Relaxed surfaces of N3Ti6S6Cu (P-31m)

Miller indices refer to the conventional cell with roughly a = 5.5 Å, c = 8.6 Å. A slab's termination, or an adsorbate's site, needn't be the most stable one. Unless it was free, the lattice is the bulk crystal's, which may come from another functional.

A (2-1-12) slab (5 Cu, 15 N, 30 S and 30 Ti atoms), relaxed in r2SCAN:
80
Lattice="9.5741 0 0 0 10.2812 0 0 0 24.3514" pbc="T T F"
S 3.213 3.087 6.893
S 6.361 3.087 6.893
S 0 3.216 7.092
S 0 7.315 7.41
S 3.183 7.289 7.51
S 6.391 7.289 7.51
Ti 4.787 1.454 7.582
Ti 1.595 1.564 7.683
Ti 7.979 1.564 7.683
N 0 0.135 7.764
N 3.179 0.089 7.777
N 6.396 0.089 7.777
Ti 1.611 9.004 7.948
Ti 7.963 9.004 7.948
Ti 4.787 8.946 7.966
Cu 0 5.15 8.213
Cu 4.787 3.93 8.427
S 4.787 1.933 9.832
S 1.614 5.61 9.836
S 4.787 5.637 9.83
S 7.96 5.61 9.836
Ti 0 0.086 9.93
Ti 3.166 0.077 9.913
Ti 6.408 0.077 9.913
S 1.606 1.926 9.915
S 7.968 1.926 9.915
Ti 0 7.402 10.029
Ti 3.164 7.396 10.034
Ti 6.41 7.396 10.034
N 1.591 8.885 9.952
N 4.787 8.875 9.951
N 7.983 8.885 9.952
S 0 4.031 12.098
S 3.2 4.026 12.101
S 6.374 4.026 12.101
Ti 1.579 8.792 12.078
Ti 4.787 8.769 12.078
Ti 7.995 8.792 12.078
Cu 4.787 2.169 12.176
N 0 7.309 12.176
N 3.181 7.309 12.176
N 6.393 7.309 12.176
S 0 0.306 12.253
S 3.2 0.311 12.25
S 6.374 0.311 12.25
Ti 1.579 5.827 12.273
Ti 4.787 5.849 12.274
Ti 7.995 5.827 12.273
Ti 0 7.217 14.322
Ti 3.164 7.222 14.317
Ti 6.41 7.222 14.317
S 1.606 2.412 14.437
S 7.968 2.412 14.437
Ti 0 4.251 14.421
Ti 3.166 4.261 14.438
Ti 6.408 4.261 14.438
N 1.591 5.734 14.4
N 4.787 5.744 14.401
N 7.983 5.734 14.4
S 4.787 2.404 14.52
S 1.614 9.008 14.515
S 4.787 8.981 14.521
S 7.96 9.008 14.515
Cu 4.787 0.407 15.924
Cu 0 9.468 16.138
Ti 1.611 5.614 16.403
Ti 7.963 5.614 16.403
Ti 4.787 5.673 16.385
N 0 4.202 16.587
N 3.179 4.248 16.574
N 6.396 4.248 16.574
Ti 1.595 2.773 16.669
Ti 7.979 2.773 16.669
Ti 4.787 2.883 16.77
S 3.183 7.329 16.842
S 6.391 7.329 16.842
S 0 7.303 16.941
S 0 1.122 17.26
S 3.213 1.251 17.459
S 6.361 1.251 17.459

A (0001) slab (4 Cu, 12 N, 24 S and 24 Ti atoms), relaxed in r2SCAN:
64
Lattice="5.5276 0 0 0 9.5741 0 0 0 32.0376" pbc="T T F"
Cu 5.527 0 8.101
S 1.966 0 8.951
S 4.575 1.713 8.963
S 1.837 3.216 9.01
S 4.596 4.787 9.019
S 1.837 6.358 9.01
S 4.575 7.861 8.963
Ti 3.707 0 10.535
Ti 0.946 1.639 10.524
Ti 0.894 4.787 10.548
Ti 0.946 7.935 10.524
Ti 3.672 3.221 10.559
Ti 3.672 6.353 10.559
N 0.005 0 11.648
N 2.764 1.598 11.678
N 0.007 3.192 11.697
N 2.766 4.787 11.709
N 0.007 6.382 11.697
N 2.764 7.977 11.678
Ti 1.849 0 12.805
Ti 4.605 1.603 12.821
Ti 1.841 3.182 12.843
Ti 1.841 6.392 12.843
Ti 4.605 7.971 12.821
Ti 4.624 4.787 12.857
S 3.696 0 14.364
S 0.916 1.575 14.371
S 3.684 3.193 14.39
S 0.939 4.787 14.398
S 3.684 6.381 14.39
S 0.916 7.999 14.371
Cu 5.511 0 16.018
Cu 2.781 4.787 16.02
S 1.825 0 17.64
S 4.608 1.594 17.647
S 4.608 7.98 17.647
S 1.848 3.212 17.666
S 4.595 4.787 17.674
S 1.848 6.362 17.666
Ti 3.668 0 19.18
Ti 0.923 1.605 19.195
Ti 3.687 3.184 19.217
Ti 0.914 4.787 19.233
Ti 3.687 6.39 19.217
Ti 0.923 7.969 19.195
N 5.526 0 20.328
N 2.757 1.595 20.341
N 2.757 7.979 20.341
N 5.527 3.189 20.36
N 2.759 4.787 20.39
N 5.527 6.385 20.36
Ti 1.87 0 21.49
Ti 4.619 1.566 21.478
Ti 1.818 3.148 21.514
Ti 4.584 4.787 21.502
Ti 1.818 6.426 21.514
Ti 4.619 8.008 21.478
S 3.695 0 23.018
S 0.927 1.571 23.028
S 0.927 8.003 23.028
S 3.716 3.074 23.074
S 0.798 4.787 23.086
S 3.716 6.5 23.074
Cu 2.765 4.787 23.936
